Relaxed structures from a DFT study of these cases:
- interstitial Cl in LaSi2 (I41/amd)
- off-center Cl on La's site in LaSi2 (I41/amd)
- off-center Cl on Si's site in LaSi2 (I41/amd)

They can include metastable forms and reference structures, such as a clean host or a free molecule. Learned potentials proposed many of the starting structures, and made any amorphous part.

A periodic cell (ClLa72Si143), relaxed in r2SCAN:
216
Lattice="13.1152 -13.1152 0 -13.1152 -13.1152 0 0 -13.1152 -13.7244" pbc="T T T"
La -2.186 -37.127 -13.714
La -10.906 -28.416 -13.709
La -6.55 -28.411 -13.721
La 2.178 -28.411 -13.721
La 6.534 -28.416 -13.709
La -6.549 -24.038 -13.722
La 2.177 -24.038 -13.722
La -6.607 -19.706 -13.69
La 2.235 -19.706 -13.69
La -2.186 -19.616 -13.713
La -2.186 -15.169 -13.566
Si 0.009 -34.977 -12.575
Si -4.374 -30.599 -12.567
Si 0.002 -30.599 -12.567
Si -8.73 -26.224 -12.554
Si -4.362 -26.218 -12.556
Si -0.01 -26.218 -12.556
Si 4.359 -26.224 -12.554
Si 8.734 -21.862 -12.575
Si -4.365 -21.835 -12.556
Si -0.006 -21.835 -12.556
Si 4.373 -30.605 -12.524
Si 8.726 -26.219 -12.544
Si -8.75 -21.881 -12.55
Si 4.378 -21.881 -12.55
Si -4.393 -17.486 -12.521
Si 0.022 -17.486 -12.521
Si 4.37 -17.49 -12.524
Si 0.018 -13.104 -12.544
Si 0.012 -37.157 -11.462
Si -4.376 -32.795 -11.495
Si 0.005 -32.795 -11.495
Si -8.729 -28.406 -11.455
Si -4.367 -28.41 -11.468
Si -0.004 -28.41 -11.468
Si 4.357 -28.406 -11.455
Si -8.736 -24.051 -11.455
Si 4.364 -24.051 -11.455
Si -4.361 -24.031 -11.461
Si -0.011 -24.031 -11.461
Si 8.732 -24.041 -11.462
Si 4.352 -32.806 -11.45
Si 8.704 -28.422 -11.427
Si -4.382 -19.66 -11.446
Si 0.01 -19.66 -11.446
Si 4.391 -19.691 -11.45
Si 0.039 -15.306 -11.427
La -2.186 -30.604 -10.318
La 2.18 -30.607 -10.295
La -6.548 -26.228 -10.295
La -2.186 -26.23 -10.292
La 2.177 -26.228 -10.295
La 6.544 -26.228 -10.287
La -10.927 -21.874 -10.3
La -6.556 -21.868 -10.286
La -2.186 -21.856 -10.289
La 2.184 -21.868 -10.286
La 6.555 -21.874 -10.3
La 10.929 -21.876 -10.338
La -6.576 -17.493 -10.258
La -2.186 -17.484 -10.286
La 2.204 -17.493 -10.258
La 6.564 -17.492 -10.295
La -2.186 -13.097 -10.271
La 2.2 -13.113 -10.287
Si 0.019 -32.809 -9.17
Si 8.725 -19.694 -9.17
Si -4.369 -28.42 -9.131
Si -0.003 -28.42 -9.131
Si 4.368 -28.416 -9.122
Si 8.739 -24.051 -9.13
Si -8.741 -24.047 -9.121
Si -4.364 -24.049 -9.121
Si -0.008 -24.049 -9.121
Si 4.369 -24.047 -9.121
Si -8.743 -19.684 -9.119
Si -4.379 -19.676 -9.111
Si 0.007 -19.676 -9.111
Si 4.372 -19.684 -9.119
Si -4.387 -15.298 -9.097
Si 0.015 -15.298 -9.097
Si 4.376 -15.301 -9.122
Si 0.004 -10.936 -9.13
Si 10.929 -19.712 -8.162
Si -2.186 -28.422 -8.027
Si 2.186 -28.417 -8.04
Si -6.552 -24.053 -8.027
Si -2.186 -24.057 -8.011
Si 2.18 -24.053 -8.027
Si 6.555 -24.047 -8.028
Si -10.922 -19.684 -8.042
Si -6.56 -19.686 -8.021
Si -2.186 -19.676 -8.027
Si 2.188 -19.686 -8.021
Si 6.551 -19.684 -8.042
Si -6.567 -15.295 -8.015
Si -2.186 -15.298 -8.023
Si 2.195 -15.295 -8.015
Si 6.558 -15.301 -8.04
Si -2.186 -10.922 -8.041
Si 2.189 -10.932 -8.028
La -0.004 -30.636 -6.895
La -4.374 -26.249 -6.854
La 0.003 -26.249 -6.854
La 4.38 -26.226 -6.861
La -8.743 -21.866 -6.858
La -4.37 -21.868 -6.858
La -0.001 -21.868 -6.858
La 4.371 -21.866 -6.858
La 8.731 -21.871 -6.891
La -8.733 -17.493 -6.863
La -4.372 -17.489 -6.852
La 0.001 -17.489 -6.852
La 4.362 -17.493 -6.863
La 8.747 -17.521 -6.895
La -4.37 -13.105 -6.854
La -0.001 -13.105 -6.854
La 4.363 -13.111 -6.861
La 0.013 -8.755 -6.891
Si 10.929 -19.729 -5.855
Si -2.186 -28.567 -5.697
Si 2.225 -28.427 -5.713
Si -2.186 -24.08 -5.674
Si -6.56 -24.049 -5.694
Si 2.188 -24.049 -5.694
Si 6.563 -24.033 -5.69
Si -10.919 -19.676 -5.706
Si -6.557 -19.681 -5.689
Si -2.186 -19.673 -5.693
Si 2.185 -19.681 -5.689
Si 6.547 -19.676 -5.706
Si -6.55 -15.293 -5.683
Si -2.186 -15.297 -5.687
Si 2.179 -15.293 -5.683
Si 6.518 -15.312 -5.713
Si -2.186 -10.895 -5.703
Si 2.18 -10.918 -5.69
Si 10.929 -17.724 -4.702
Si -2.186 -26.317 -4.586
Si 2.212 -26.228 -4.604
Si -6.556 -21.866 -4.6
Si -2.186 -21.868 -4.6
Si 2.185 -21.866 -4.6
Si 6.562 -21.848 -4.598
Si -10.909 -17.495 -4.606
Si -6.555 -17.488 -4.605
Si -2.186 -17.487 -4.595
Si 2.183 -17.488 -4.605
Si 6.538 -17.495 -4.606
Si -6.548 -13.102 -4.595
Si -2.186 -13.094 -4.602
Si 2.176 -13.102 -4.595
Si 6.532 -13.113 -4.604
Si -2.186 -8.716 -4.627
Si 2.182 -8.733 -4.598
La 8.719 -19.663 -3.462
La 0.025 -6.548 -3.462
La 0.147 -28.412 -3.435
La -4.385 -24.036 -3.431
La 0.014 -24.036 -3.431
La 4.378 -24.044 -3.43
La -8.733 -19.688 -3.434
La -4.374 -19.67 -3.434
La 0.002 -19.67 -3.434
La 4.361 -19.688 -3.434
La -8.727 -15.3 -3.428
La -4.37 -15.291 -3.428
La -0.002 -15.291 -3.428
La 4.355 -15.3 -3.428
La 8.596 -15.297 -3.435
La -4.364 -10.903 -3.429
La -0.008 -10.903 -3.429
La 4.365 -10.929 -3.43
Si -2.186 -26.07 -2.254
Si 2.191 -21.863 -2.265
Si -2.186 -21.844 -2.267
Si -10.826 -17.507 -2.264
Si -6.566 -17.487 -2.272
Si -2.186 -17.48 -2.26
Si 2.195 -17.487 -2.272
Si 6.455 -17.507 -2.264
Cl 10.929 -16.241 -2.308
Si -10.917 -13.107 -2.263
Si -6.548 -13.107 -2.26
Si -2.186 -13.095 -2.266
Si 2.176 -13.107 -2.26
Si 6.546 -13.107 -2.263
Si -6.558 -8.742 -2.259
Si 2.186 -8.742 -2.259
Si 6.552 -8.748 -2.265
Si -2.186 -8.644 -2.274
Si -0.006 -26.239 -1.167
Si -4.376 -21.857 -1.182
Si 0.005 -21.857 -1.182
Si 4.373 -21.869 -1.165
Si -4.388 -17.483 -1.176
Si 0.016 -17.483 -1.176
Si -8.734 -13.114 -1.166
Si -4.365 -13.1 -1.167
Si -0.006 -13.1 -1.167
Si 4.362 -13.114 -1.166
Si 8.749 -13.124 -1.167
Si 4.37 -8.753 -1.165
Si -4.37 -8.717 -1.169
Si -0.002 -8.717 -1.169
Si 8.536 -17.586 -1.106
Si -8.709 -17.494 -1.132
Si 4.337 -17.494 -1.132
Si 0.207 -4.471 -1.106
La -2.186 -19.665 -0.018
La 2.188 -19.68 -0.003
La -2.186 -15.294 -0.008
La -10.919 -10.933 -0.001
La -2.186 -10.892 -0.012
La 6.547 -10.933 -0.001
La 6.555 -6.565 -0.003
